Relaxed structures: MnRhCoGe

In MnRhCoGe, every Rh atom was replaced by Ir, Pt or Au. Each began in the structure of MnRhCoGe, and the atoms and the lattice relaxed within its symmetry.

MnRhCoGe (F-43m), spin-polarized, relaxed in r2SCAN (our DFT code):
{"group": "F-43m", "cell": {"a": 5.894}, "sites": [["Co", "4c", 0.25, 0.25, 0.25], ["Ge", "4b", 0, 0, 0.5], ["Mn", "4a", 0, 0, 0], ["Rh", "4d", 0.25, 0.25, 0.75]]}

MnRhCoGe (F-43m), spin-polarized, relaxed in r2SCAN-L (VASP):
{"group": "F-43m", "cell": {"a": 5.917}, "sites": [["Co", "4d", 0.25, 0.25, 0.75], ["Ge", "4b", 0, 0, 0.5], ["Mn", "4a", 0, 0, 0], ["Rh", "4c", 0.25, 0.25, 0.25]]}

MnRhCoGe (F-43m), spin-polarized, relaxed in HSE06 (our DFT code):
{"group": "F-43m", "cell": {"a": 5.945}, "sites": [["Co", "4d", 0.25, 0.25, 0.75], ["Ge", "4b", 0, 0, 0.5], ["Mn", "4a", 0, 0, 0], ["Rh", "4c", 0.25, 0.25, 0.25]]}

MnIrCoGe (F-43m), spin-polarized, relaxed in LDA (GPAW):
{"group": "F-43m", "cell": {"a": 5.833}, "sites": [["Co", "4d", 0.25, 0.25, 0.75], ["Ge", "4b", 0, 0, 0.5], ["Ir", "4c", 0.25, 0.25, 0.25], ["Mn", "4a", 0, 0, 0]]}

MnIrCoGe (F-43m), spin-polarized, relaxed in r2SCAN-L (VASP):
{"group": "F-43m", "cell": {"a": 5.948}, "sites": [["Co", "4d", 0.25, 0.25, 0.75], ["Ge", "4b", 0, 0, 0.5], ["Ir", "4c", 0.25, 0.25, 0.25], ["Mn", "4a", 0, 0, 0]]}

MnIrCoGe (F-43m), spin-polarized, relaxed in HSE06 (our DFT code):
{"group": "F-43m", "cell": {"a": 5.963}, "sites": [["Co", "4d", 0.25, 0.25, 0.75], ["Ge", "4b", 0, 0, 0.5], ["Ir", "4c", 0.25, 0.25, 0.25], ["Mn", "4a", 0, 0, 0]]}

MnPtCoGe (F-43m), spin-polarized, unstable to distortion according to a learned potential, relaxed in PBEsol (our DFT code):
{"group": "F-43m", "cell": {"a": 5.958}, "sites": [["Co", "4d", 0.25, 0.25, 0.75], ["Ge", "4b", 0, 0, 0.5], ["Mn", "4a", 0, 0, 0], ["Pt", "4c", 0.25, 0.25, 0.25]]}

MnPtCoGe (F-43m), spin-polarized, unstable to distortion according to a learned potential, relaxed in LDA (GPAW):
{"group": "F-43m", "cell": {"a": 5.894}, "sites": [["Co", "4d", 0.25, 0.25, 0.75], ["Ge", "4b", 0, 0, 0.5], ["Mn", "4a", 0, 0, 0], ["Pt", "4c", 0.25, 0.25, 0.25]]}

MnPtCoGe (F-43m), spin-polarized, unstable to distortion according to a learned potential, relaxed in r2SCAN-L (VASP):
{"group": "F-43m", "cell": {"a": 6.065}, "sites": [["Co", "4d", 0.25, 0.25, 0.75], ["Ge", "4b", 0, 0, 0.5], ["Mn", "4a", 0, 0, 0], ["Pt", "4c", 0.25, 0.25, 0.25]]}

MnPtCoGe (F-43m), spin-polarized, unstable to distortion according to a learned potential, relaxed in HSE06 (our DFT code):
{"group": "F-43m", "cell": {"a": 6.071}, "sites": [["Co", "4d", 0.25, 0.25, 0.75], ["Ge", "4b", 0, 0, 0.5], ["Mn", "4a", 0, 0, 0], ["Pt", "4c", 0.25, 0.25, 0.25]]}

MnAuCoGe (F-43m), spin-polarized, unstable to distortion according to a learned potential, relaxed in PBEsol (our DFT code):
{"group": "F-43m", "cell": {"a": 6.059}, "sites": [["Au", "4d", 0.25, 0.25, 0.75], ["Co", "4c", 0.25, 0.25, 0.25], ["Ge", "4b", 0, 0, 0.5], ["Mn", "4a", 0, 0, 0]]}

MnAuCoGe (F-43m), spin-polarized, unstable to distortion according to a learned potential, relaxed in LDA (GPAW):
{"group": "F-43m", "cell": {"a": 5.995}, "sites": [["Au", "4d", 0.25, 0.25, 0.75], ["Co", "4c", 0.25, 0.25, 0.25], ["Ge", "4b", 0, 0, 0.5], ["Mn", "4a", 0, 0, 0]]}

MnAuCoGe (F-43m), spin-polarized, unstable to distortion according to a learned potential, relaxed in r2SCAN-L (VASP):
{"group": "F-43m", "cell": {"a": 6.222}, "sites": [["Au", "4c", 0.25, 0.25, 0.25], ["Co", "4d", 0.25, 0.25, 0.75], ["Ge", "4b", 0, 0, 0.5], ["Mn", "4a", 0, 0, 0]]}

MnAuCoGe (F-43m), spin-polarized, unstable to distortion according to a learned potential, relaxed in HSE06 (our DFT code):
{"group": "F-43m", "cell": {"a": 6.279}, "sites": [["Au", "4d", 0.25, 0.25, 0.75], ["Co", "4c", 0.25, 0.25, 0.25], ["Ge", "4b", 0, 0, 0.5], ["Mn", "4a", 0, 0, 0]]}

MnAuCoGe (F-43m), held on the lattice of MnRhCoGe, spin-polarized, relaxed in r2SCAN (our DFT code):
{"group": "F-43m", "cell": {"a": 5.894}, "sites": [["Au", "4c", 0.25, 0.25, 0.25], ["Co", "4d", 0.25, 0.25, 0.75], ["Ge", "4b", 0, 0, 0.5], ["Mn", "4a", 0, 0, 0]]}

MnAuCoGe (F-43m), held on the lattice of MnRhCoGe, spin-polarized, relaxed in PBEsol (our DFT code):
{"group": "F-43m", "cell": {"a": 5.847}, "sites": [["Au", "4c", 0.25, 0.25, 0.25], ["Co", "4d", 0.25, 0.25, 0.75], ["Ge", "4b", 0, 0, 0.5], ["Mn", "4a", 0, 0, 0]]}

MnAuCoGe (F-43m), held on the lattice of MnRhCoGe, spin-polarized, relaxed in LDA (GPAW):
{"group": "F-43m", "cell": {"a": 5.802}, "sites": [["Au", "4d", 0.25, 0.25, 0.75], ["Co", "4c", 0.25, 0.25, 0.25], ["Ge", "4b", 0, 0, 0.5], ["Mn", "4a", 0, 0, 0]]}

MnAuCoGe (F-43m), held on the lattice of MnRhCoGe, spin-polarized, relaxed in r2SCAN-L (VASP):
{"group": "F-43m", "cell": {"a": 5.917}, "sites": [["Au", "4c", 0.25, 0.25, 0.25], ["Co", "4d", 0.25, 0.25, 0.75], ["Ge", "4b", 0, 0, 0.5], ["Mn", "4a", 0, 0, 0]]}

MnAuCoGe (F-43m), held on the lattice of MnRhCoGe, spin-polarized, relaxed in HSE06 (our DFT code):
{"group": "F-43m", "cell": {"a": 5.945}, "sites": [["Au", "4d", 0.25, 0.25, 0.75], ["Co", "4c", 0.25, 0.25, 0.25], ["Ge", "4b", 0, 0, 0.5], ["Mn", "4a", 0, 0, 0]]}
